Relaxed structures from a DFT study of Zr on Al's site paired with one Al vacancy in Al3Zr (Pm-3m)

They can include metastable forms and reference structures, such as a clean host or a free molecule. Learned potentials proposed many of the starting structures, and made any amorphous part.

A periodic cell (Al79Zr28), relaxed in r2SCAN:
107
Lattice="12.259 0 0 0 12.259 0 0 0 12.259" pbc="T T T"
Al 2.038 2.044 0.01
Al 6.128 2.044 0.014
Al 10.217 2.044 0.01
Al 2.056 6.14 0.005
Al 6.128 6.132 0.004
Al 10.199 6.14 0.005
Zr 12.257 8.174 -0.001
Al 2.057 10.208 0.005
Al 6.128 10.216 0.004
Al 10.2 10.207 0.005
Al 2.034 0.01 2.044
Al 6.128 0.02 2.049
Al 10.222 0.01 2.044
Zr 12.257 2.045 2.05
Al 2.034 4.078 2.044
Al 6.128 4.068 2.049
Al 10.222 4.079 2.044
Al 4.083 6.125 2.045
Al 8.173 6.126 2.045
Al 12.257 6.131 2.043
Al 2.041 8.174 2.042
Al 6.128 8.174 2.044
Al 10.214 8.174 2.042
Al 4.083 10.222 2.045
Al 8.173 10.222 2.045
Al 12.258 10.217 2.043
Al 4.044 2.044 2.052
Al 8.212 2.044 2.052
Al 1.995 2.044 4.107
Al 6.128 2.044 4.073
Al 10.26 2.044 4.107
Zr 4.102 4.098 4.102
Zr 8.154 4.098 4.103
Zr 12.258 4.172 4.14
Al 2.052 6.139 4.082
Al 6.128 6.128 4.09
Al 10.204 6.139 4.082
Zr 4.091 8.174 4.088
Zr 8.165 8.174 4.088
Zr 12.257 8.174 4.091
Al 2.052 10.209 4.082
Al 6.128 10.22 4.089
Al 10.204 10.209 4.082
Zr 4.102 12.249 4.103
Zr 8.154 12.249 4.103
Zr 12.257 12.175 4.139
Al 2.026 0.026 6.14
Al 6.128 0.006 6.132
Al 10.23 0.026 6.14
Al 4.103 2.044 6.126
Al 8.153 2.044 6.126
Al 2.026 4.062 6.141
Al 6.128 4.082 6.132
Al 10.23 4.063 6.141
Al 4.08 6.128 6.133
Al 8.175 6.128 6.133
Al 12.258 6.117 6.138
Al 2.046 8.174 6.13
Al 6.128 8.174 6.133
Al 10.209 8.173 6.13
Al 4.08 10.219 6.133
Al 8.175 10.219 6.133
Al 12.257 10.23 6.137
Al 2.011 2.044 8.136
Al 10.245 2.045 8.135
Zr 4.088 0.002 8.171
Zr 8.168 0.002 8.171
Al 6.128 2.044 8.174
Zr 4.088 4.086 8.172
Zr 8.167 4.086 8.172
Zr 12.258 4.107 8.184
Al 2.044 6.131 8.169
Al 6.128 6.13 8.169
Al 10.212 6.131 8.169
Zr 4.093 8.174 8.172
Zr 8.163 8.174 8.172
Zr 12.257 8.174 8.163
Al 2.044 10.217 8.169
Al 6.128 10.218 8.169
Al 10.212 10.217 8.169
Zr 12.257 12.241 8.184
Al 2.055 0.01 10.204
Al 6.128 0.008 10.211
Al 10.2 0.009 10.204
Al -0.001 2.044 10.185
Al 4.074 2.044 10.214
Al 8.181 2.044 10.214
Al 2.055 4.079 10.205
Al 6.128 4.08 10.211
Al 10.2 4.079 10.204
Al 4.091 6.132 10.212
Al 8.165 6.133 10.211
Al 12.257 6.139 10.202
Al 2.046 8.174 10.213
Al 6.128 8.174 10.213
Al 10.21 8.174 10.213
Al 4.091 10.215 10.212
Al 8.165 10.215 10.212
Al 12.258 10.209 10.203
Zr 4.108 4.099 12.247
Zr 8.148 4.099 12.247
Zr 12.257 4.162 12.186
Zr 4.108 12.248 12.247
Zr 8.148 12.248 12.247
Zr 12.257 12.186 12.186
Zr 4.096 8.174 12.256
Zr 8.159 8.174 12.256

A periodic cell (Al79Zr28), relaxed in r2SCAN:
107
Lattice="12.259 0 0 0 12.259 0 0 0 12.259" pbc="T T T"
Al 2.039 2.044 0.007
Al 6.13 2.044 0.012
Al 10.217 2.044 0.01
Al 2.059 6.139 0.005
Al 6.127 6.132 0.003
Al 10.199 6.138 0.005
Zr 12.252 8.174 0.002
Al 2.059 10.208 0.005
Al 6.127 10.215 0.003
Al 10.199 10.209 0.005
Al 2.042 0.01 2.042
Al 6.126 0.018 2.043
Al 10.216 0.015 2.046
Zr -0.001 2.044 2.045
Al 8.177 2.044 2.049
Al 2.042 4.079 2.042
Al 6.126 4.071 2.043
Al 10.216 4.074 2.046
Al -0.001 6.125 2.044
Al 4.087 6.125 2.044
Al 8.17 6.125 2.044
Al 2.045 8.174 2.043
Al 6.127 8.174 2.042
Al 10.213 8.174 2.044
Al -0.001 10.222 2.044
Al 4.087 10.222 2.044
Al 8.17 10.222 2.044
Al 4.067 2.044 2.07
Al 2.069 2.044 4.093
Al 6.095 2.044 4.096
Al 10.218 2.044 4.076
Zr 4.104 4.117 4.078
Zr 8.146 4.098 4.101
Al 2.06 6.138 4.082
Al 6.124 6.13 4.085
Al 10.2 6.134 4.084
Zr -0.001 8.174 4.083
Zr 4.09 8.174 4.095
Zr 8.166 8.174 4.088
Al 2.06 10.209 4.082
Al 6.124 10.218 4.085
Al 10.2 10.213 4.084
Zr 4.104 12.231 4.078
Zr 8.146 12.25 4.101
Zr 0.006 4.157 4.161
Zr 0.006 12.191 4.161
Al 2.098 0.045 6.138
Al 6.09 0.038 6.13
Al 10.201 0.008 6.137
Al 8.197 2.044 6.123
Al 12.232 2.044 6.123
Al 2.098 4.044 6.138
Al 6.09 4.051 6.13
Al 10.201 4.08 6.137
Al 0.01 6.134 6.138
Al 4.092 6.103 6.132
Al 8.155 6.127 6.132
Al 2.047 8.174 6.13
Al 6.129 8.174 6.131
Al 10.21 8.174 6.13
Al 0.01 10.213 6.138
Al 4.092 10.245 6.132
Al 8.155 10.22 6.132
Al 2.083 2.044 8.147
Al 6.091 2.044 8.144
Zr 0.006 0.008 8.169
Zr 8.162 0.003 8.169
Al 10.214 2.044 8.171
Zr 0.006 4.081 8.169
Zr 4.09 4.106 8.194
Zr 8.162 4.086 8.169
Al 2.05 6.129 8.168
Al 6.126 6.132 8.169
Al 10.21 6.126 8.166
Zr 0 8.174 8.172
Zr 4.093 8.174 8.162
Zr 8.164 8.174 8.171
Al 2.05 10.219 8.168
Al 6.126 10.216 8.169
Al 10.21 10.221 8.166
Zr 4.09 12.241 8.194
Al 2.06 0.01 10.206
Al 6.126 0.006 10.212
Al 10.2 0.013 10.201
Al 0.009 2.044 10.212
Al 4.086 2.044 10.192
Al 8.163 2.044 10.212
Al 2.06 4.079 10.206
Al 6.126 4.082 10.212
Al 10.2 4.076 10.201
Al 0 6.139 10.204
Al 4.093 6.133 10.21
Al 8.164 6.133 10.21
Al 2.049 8.174 10.213
Al 6.127 8.174 10.21
Al 10.21 8.174 10.214
Al 0 10.209 10.204
Al 4.093 10.215 10.21
Al 8.164 10.215 10.21
Zr 4.106 4.091 12.246
Zr 8.151 4.101 12.244
Zr 0 4.161 12.184
Zr -0.001 12.187 12.184
Zr 8.151 12.246 12.244
Zr 4.106 12.256 12.246
Zr 4.09 8.174 12.257
Zr 8.172 8.174 12.256

A periodic cell (Al79Zr28), relaxed in r2SCAN:
107
Lattice="12.259 0 0 0 12.259 0 0 0 12.259" pbc="T T T"
Al 2.038 2.043 0.01
Al 6.127 2.041 0.011
Al 10.216 2.04 0.01
Al 2.056 6.139 0.005
Al 6.127 6.132 0.003
Al 10.199 6.14 0.007
Zr 12.258 8.173 0.003
Al 2.058 10.205 0.005
Al 6.127 10.216 0.002
Al 10.202 10.212 0.007
Al 6.127 0.013 2.043
Al 10.223 0.007 2.047
Al 4.065 2.041 2.043
Al 8.193 2.041 2.044
Zr 12.253 2.044 2.04
Al 2.04 4.068 2.049
Al 6.127 4.072 2.044
Al 10.217 4.077 2.043
Al 0.004 6.126 2.046
Al 4.082 6.126 2.046
Al 8.172 6.127 2.043
Al 2.043 8.183 2.048
Al 6.128 8.175 2.042
Al 10.216 8.178 2.044
Al 0.003 10.228 2.047
Al 4.085 10.222 2.042
Al 8.172 10.224 2.044
Al 2.04 0.007 2.072
Al 2.043 2.015 4.097
Al 6.126 2.042 4.074
Al 10.22 2.043 4.081
Zr 4.103 4.098 4.1
Zr 8.149 4.102 4.1
Al 2.056 6.139 4.078
Al 6.124 6.133 4.086
Al 10.204 6.14 4.084
Zr 0.002 8.176 4.085
Zr 4.089 8.175 4.088
Zr 8.168 8.175 4.088
Al 2.062 10.239 4.104
Al 6.126 10.218 4.082
Al 10.207 10.217 4.081
Zr 4.122 12.246 4.076
Zr 8.149 12.249 4.109
Zr -0.001 4.157 4.159
Zr 0.001 12.198 4.152
Al 6.096 0.006 6.131
Al 10.226 0.012 6.14
Al 0.024 2.016 6.128
Al 4.045 2.003 6.12
Al 8.171 2.045 6.125
Al 2.055 4.108 6.137
Al 6.12 4.072 6.131
Al 10.204 4.072 6.139
Al 4.091 6.133 6.132
Al 8.162 6.135 6.133
Al 12.257 6.138 6.138
Al 2.046 8.15 6.129
Al 6.122 8.186 6.131
Al 10.216 8.185 6.129
Al 0.017 10.234 6.142
Al 4.057 10.25 6.129
Al 8.166 10.215 6.132
Al 2.041 2.007 8.139
Al 2.042 10.257 8.129
Zr 4.106 0 8.189
Zr 8.166 0.001 8.163
Zr 12.237 0.006 8.191
Al 6.124 2.039 8.169
Al 10.213 2.042 8.172
Zr 0 4.081 8.172
Zr 4.085 4.081 8.169
Zr 8.165 4.089 8.171
Al 2.046 6.131 8.17
Al 6.122 6.134 8.165
Al 10.213 6.131 8.168
Zr -0.001 8.174 8.171
Zr 4.087 8.181 8.167
Zr 8.164 8.173 8.171
Al 6.126 10.218 8.168
Al 10.21 10.219 8.171
Al 2.055 0.004 10.175
Al 6.124 0.004 10.209
Al 10.201 0.007 10.206
Al 4.084 2.039 10.216
Al 8.17 2.042 10.219
Al 12.256 2.043 10.219
Al 2.055 4.069 10.199
Al 6.126 4.081 10.211
Al 10.2 4.077 10.207
Al 0.002 6.14 10.201
Al 4.086 6.134 10.204
Al 8.163 6.135 10.211
Al 2.045 8.185 10.206
Al 6.127 8.176 10.209
Al 10.211 8.175 10.213
Al 0.002 10.209 10.203
Al 4.089 10.217 10.208
Al 8.162 10.216 10.21
Zr 4.105 4.099 12.245
Zr 8.149 4.106 12.244
Zr -0.001 4.162 12.184
Zr 0.011 12.184 12.184
Zr 4.095 12.247 12.244
Zr 8.147 12.246 12.244
Zr 4.089 8.171 12.254
Zr 8.167 8.168 12.256

A periodic cell (Al79Zr28), relaxed in r2SCAN:
107
Lattice="12.259 0 0 0 12.259 0 0 0 12.259" pbc="T T T"
Al 2.082 2.043 0.014
Al 6.085 2.043 0.034
Al 10.227 2.043 0.017
Al 2.058 6.142 0.007
Al 6.126 6.133 0.003
Al 10.198 6.133 0.009
Zr 4.091 8.173 0.005
Zr 12.255 8.173 0
Al 2.058 10.204 0.007
Al 6.126 10.213 0.003
Al 10.198 10.213 0.009
Al 2.082 0.016 2.042
Al 6.085 0.036 2.042
Al 10.227 0.018 2.042
Zr 0.033 2.043 2.042
Al 8.208 2.043 2.042
Al 2.082 4.071 2.042
Al 6.084 4.051 2.042
Al 10.227 4.069 2.042
Al 0.013 6.12 2.042
Al 4.083 6.099 2.042
Al 8.163 6.119 2.042
Al 2.042 8.173 2.042
Al 6.131 8.173 2.042
Al 10.211 8.173 2.042
Al 0.013 10.225 2.042
Al 4.083 10.246 2.042
Al 8.163 10.227 2.042
Al 6.085 2.043 4.049
Al 2.082 2.043 4.069
Al 10.227 2.043 4.067
Zr 4.107 4.128 4.127
Zr 8.144 4.094 4.092
Al 2.058 6.141 4.077
Al 6.126 6.133 4.08
Al 10.198 6.133 4.074
Zr 4.091 8.173 4.078
Zr 8.167 8.173 4.086
Zr 12.255 8.173 4.083
Al 2.058 10.204 4.077
Al 6.126 10.213 4.08
Al 10.198 10.213 4.074
Zr 4.107 12.217 4.127
Zr 8.144 12.252 4.092
Zr 0.003 4.162 4.16
Zr 0.003 12.184 4.16
Al 2.058 0.008 6.14
Al 6.126 0.005 6.131
Al 10.198 0.011 6.131
Al 0.013 2.043 6.119
Al 4.083 2.043 6.098
Al 8.163 2.043 6.117
Al 2.058 4.078 6.14
Al 6.126 4.082 6.131
Al 10.198 4.076 6.131
Al 4.097 6.132 6.131
Al 8.163 6.13 6.129
Al 12.255 6.139 6.137
Al 2.048 8.173 6.13
Al 6.13 8.173 6.13
Al 10.207 8.173 6.127
Al 4.097 10.213 6.131
Al 8.163 10.215 6.129
Al 12.255 10.207 6.137
Zr 4.09 0.007 8.171
Zr 12.255 0.002 8.171
Al 2.042 2.043 8.171
Al 6.131 2.043 8.171
Al 10.211 2.043 8.171
Zr 4.091 4.08 8.171
Zr 8.167 4.088 8.171
Zr 12.255 4.085 8.171
Al 2.048 6.131 8.171
Al 6.13 6.131 8.171
Al 10.207 6.129 8.171
Zr 4.095 8.173 8.171
Zr 8.17 8.173 8.171
Zr 12.248 8.173 8.171
Al 2.048 10.214 8.171
Al 6.13 10.214 8.171
Al 10.207 10.217 8.171
Zr 8.168 12.258 8.171
Al 2.058 0.008 10.202
Al 6.126 0.005 10.211
Al 10.198 0.011 10.211
Al 0.013 2.043 10.224
Al 4.083 2.043 10.245
Al 8.163 2.043 10.225
Al 2.058 4.078 10.202
Al 6.126 4.082 10.211
Al 10.198 4.076 10.211
Al 4.097 6.132 10.212
Al 8.163 6.13 10.214
Al 12.255 6.139 10.205
Al 2.048 8.173 10.213
Al 6.13 8.173 10.213
Al 10.207 8.173 10.215
Al 4.097 10.213 10.212
Al 8.163 10.215 10.214
Al 12.255 10.207 10.205
Zr 4.107 4.129 12.215
Zr 0.003 4.162 12.182
Zr 0.003 12.184 12.182
Zr 4.107 12.217 12.215
Zr 8.144 4.094 12.25
Zr 8.167 8.173 12.256
Zr 8.144 12.252 12.25

A periodic cell (Al79Zr28), relaxed in r2SCAN:
107
Lattice="12.259 0 0 0 12.259 0 0 0 12.259" pbc="T T T"
Al 2.041 2.044 0.009
Al 6.129 2.045 0.012
Al 10.217 2.044 0.009
Al 2.058 6.14 0.008
Al 6.129 6.132 0.002
Al 10.2 6.14 0.008
Zr -0.001 8.167 0.001
Al 2.057 10.206 0.006
Al 6.129 10.212 0.004
Al 10.201 10.206 0.006
Al 2.041 0.009 2.044
Al 6.129 0.012 2.045
Al 10.217 0.009 2.044
Zr -0.001 2.03 2.03
Al 4.061 2.045 2.045
Al 8.196 2.045 2.045
Al 2.031 4.079 2.048
Al 6.129 4.08 2.047
Al 10.227 4.079 2.049
Al 4.073 6.126 2.049
Al 8.184 6.126 2.049
Al 2.041 8.174 2.043
Al 6.129 8.167 2.047
Al 10.217 8.174 2.043
Al -0.001 10.222 2.043
Al 4.083 10.219 2.044
Al 8.174 10.219 2.044
Al -0.001 6.133 2.069
Al 2.031 2.048 4.079
Al 6.129 2.046 4.08
Al 10.226 2.049 4.079
Zr 4.104 4.102 4.101
Zr 8.154 4.102 4.102
Al 2.028 6.141 4.103
Al 6.129 6.132 4.082
Al 10.23 6.141 4.103
Zr -0.001 8.194 4.063
Zr 4.087 8.171 4.089
Zr 8.17 8.171 4.089
Al 2.054 10.207 4.083
Al 6.129 10.209 4.088
Al 10.204 10.207 4.083
Zr 4.107 12.245 4.101
Zr 8.151 12.244 4.101
Zr -0.001 4.153 4.153
Zr -0.001 12.19 4.173
Al 2.058 0.008 6.14
Al 6.129 0.002 6.133
Al 10.2 0.008 6.14
Al 4.074 2.049 6.126
Al 8.184 2.049 6.126
Al 0 2.069 6.133
Al 2.028 4.102 6.141
Al 6.129 4.082 6.132
Al 10.23 4.102 6.141
Al 4.116 6.132 6.132
Al 8.142 6.132 6.132
Al 2.006 8.137 6.127
Al 10.252 8.137 6.127
Al 6.129 8.172 6.132
Al -0.001 10.179 6.137
Al 4.081 10.205 6.132
Al 8.177 10.205 6.133
Al 2.006 6.127 8.137
Al 10.252 6.127 8.136
Zr -0.001 0.001 8.167
Al 2.041 2.043 8.174
Al 6.129 2.046 8.167
Al 10.217 2.043 8.174
Zr 0 4.063 8.194
Zr 4.087 4.089 8.172
Zr 8.17 4.089 8.172
Al 6.129 6.132 8.172
Zr 0 8.189 8.189
Zr 4.085 8.167 8.168
Zr 8.173 8.167 8.168
Al 2.042 10.212 8.169
Al 6.129 10.205 8.164
Al 10.216 10.212 8.169
Zr 4.09 12.256 8.173
Zr 8.168 12.256 8.173
Al 2.057 0.006 10.206
Al 6.129 0.003 10.213
Al 10.201 0.005 10.206
Al -0.001 2.043 10.222
Al 4.083 2.044 10.219
Al 8.175 2.044 10.219
Al 2.054 4.083 10.207
Al 6.129 4.088 10.209
Al 10.204 4.083 10.207
Al 0 6.138 10.179
Al 4.082 6.132 10.205
Al 8.176 6.132 10.205
Al 2.042 8.169 10.212
Al 6.129 8.164 10.205
Al 10.216 8.169 10.212
Al -0.001 10.201 10.201
Al 4.09 10.209 10.21
Al 8.168 10.209 10.209
Zr 4.107 4.101 12.245
Zr 8.15 4.101 12.245
Zr -0.001 4.174 12.19
Zr 0 12.18 12.18
Zr 4.116 12.245 12.244
Zr 8.142 12.244 12.244
Zr 4.09 8.172 12.256
Zr 8.167 8.173 12.256

A periodic cell (Al79Zr28), relaxed in r2SCAN:
107
Lattice="12.259 0 0 0 12.259 0 0 0 12.259" pbc="T T T"
Al 6.117 2.039 0.019
Al 2.054 6.143 0.006
Al 6.129 6.131 0.007
Al 10.214 6.13 0.017
Zr 4.086 8.177 0
Zr 8.165 8.169 0.002
Zr 12.257 8.188 0.009
Al 2.048 10.236 0.007
Al 6.117 10.222 0.011
Al 10.194 10.21 0.009
Al 10.252 2.029 0.054
Al 6.081 0.016 2.043
Al 10.261 0.02 2.043
Zr 0.176 1.933 2.043
Al 3.923 2.014 2.043
Al 8.184 2.035 2.042
Al 10.267 4.007 2.043
Al 2.046 4.136 2.042
Al 6.121 4.063 2.043
Al -0.001 6.137 2.042
Al 4.089 6.132 2.043
Al 8.179 6.119 2.043
Al 2.044 8.16 2.043
Al 6.12 8.187 2.043
Al 10.217 8.191 2.043
Al 8.164 10.223 2.043
Al 0.046 10.311 2.043
Al 4.05 10.252 2.043
Al 10.252 2.029 4.032
Al 6.117 2.039 4.066
Zr 0.016 4.139 4.143
Zr 4.11 4.106 4.101
Zr 8.164 4.089 4.088
Al 2.054 6.143 4.079
Al 6.129 6.131 4.078
Al 10.214 6.13 4.069
Zr 4.086 8.177 4.085
Zr 8.165 8.169 4.083
Zr 12.257 8.188 4.077
Al 2.048 10.236 4.079
Al 6.116 10.222 4.074
Al 10.194 10.21 4.076
Zr 8.151 12.247 4.087
Zr 4.088 12.256 4.108
Al 2.048 2.033 4.181
Zr 12.233 12.181 4.219
Al 6.12 0.006 6.126
Al 10.193 0.002 6.142
Al 4.09 2.044 6.135
Al 8.172 2.039 6.118
Al 12.254 2.042 6.143
Al 2.057 4.084 6.142
Al 6.132 4.081 6.128
Al 10.207 4.075 6.128
Al 0.003 6.139 6.127
Al 4.092 6.137 6.128
Al 8.168 6.128 6.127
Al 2.043 8.188 6.123
Al 6.128 8.173 6.128
Al 10.209 8.169 6.125
Al 4.09 10.219 6.13
Al 8.16 10.212 6.129
Al 12.247 10.201 6.15
Al 2.055 12.255 6.139
Zr 4.087 -0.001 8.172
Al 2.045 2.046 8.172
Al 6.131 2.042 8.172
Al 10.209 2.042 8.172
Zr 4.095 4.097 8.172
Zr 8.168 4.093 8.172
Zr 12.254 4.091 8.172
Al 2.046 6.137 8.172
Al 6.131 6.133 8.172
Al 10.209 6.128 8.172
Zr 4.091 8.173 8.172
Zr 8.162 8.163 8.172
Zr 12.254 8.166 8.172
Al 2.045 10.21 8.172
Al 6.128 10.214 8.172
Al 10.202 10.212 8.172
Zr 8.161 12.256 8.172
Zr 12.257 12.257 8.172
Al 6.12 0.006 10.219
Al 10.193 0.002 10.202
Al 4.09 2.044 10.209
Al 8.172 2.039 10.226
Al 12.254 2.042 10.202
Al 2.057 4.084 10.202
Al 6.132 4.081 10.216
Al 10.207 4.075 10.216
Al 0.003 6.14 10.217
Al 4.092 6.137 10.216
Al 8.168 6.128 10.218
Al 2.043 8.188 10.221
Al 6.128 8.173 10.217
Al 10.209 8.169 10.219
Al 4.09 10.219 10.214
Al 8.16 10.212 10.215
Al 12.247 10.201 10.194
Al 2.055 12.256 10.205
Zr 12.233 12.181 12.125
Al 2.048 2.033 12.163
Zr 0.016 4.139 12.201
Zr 4.11 4.106 12.243
Zr 4.088 12.256 12.236
Zr 8.164 4.089 12.256
Zr 8.151 12.247 12.257
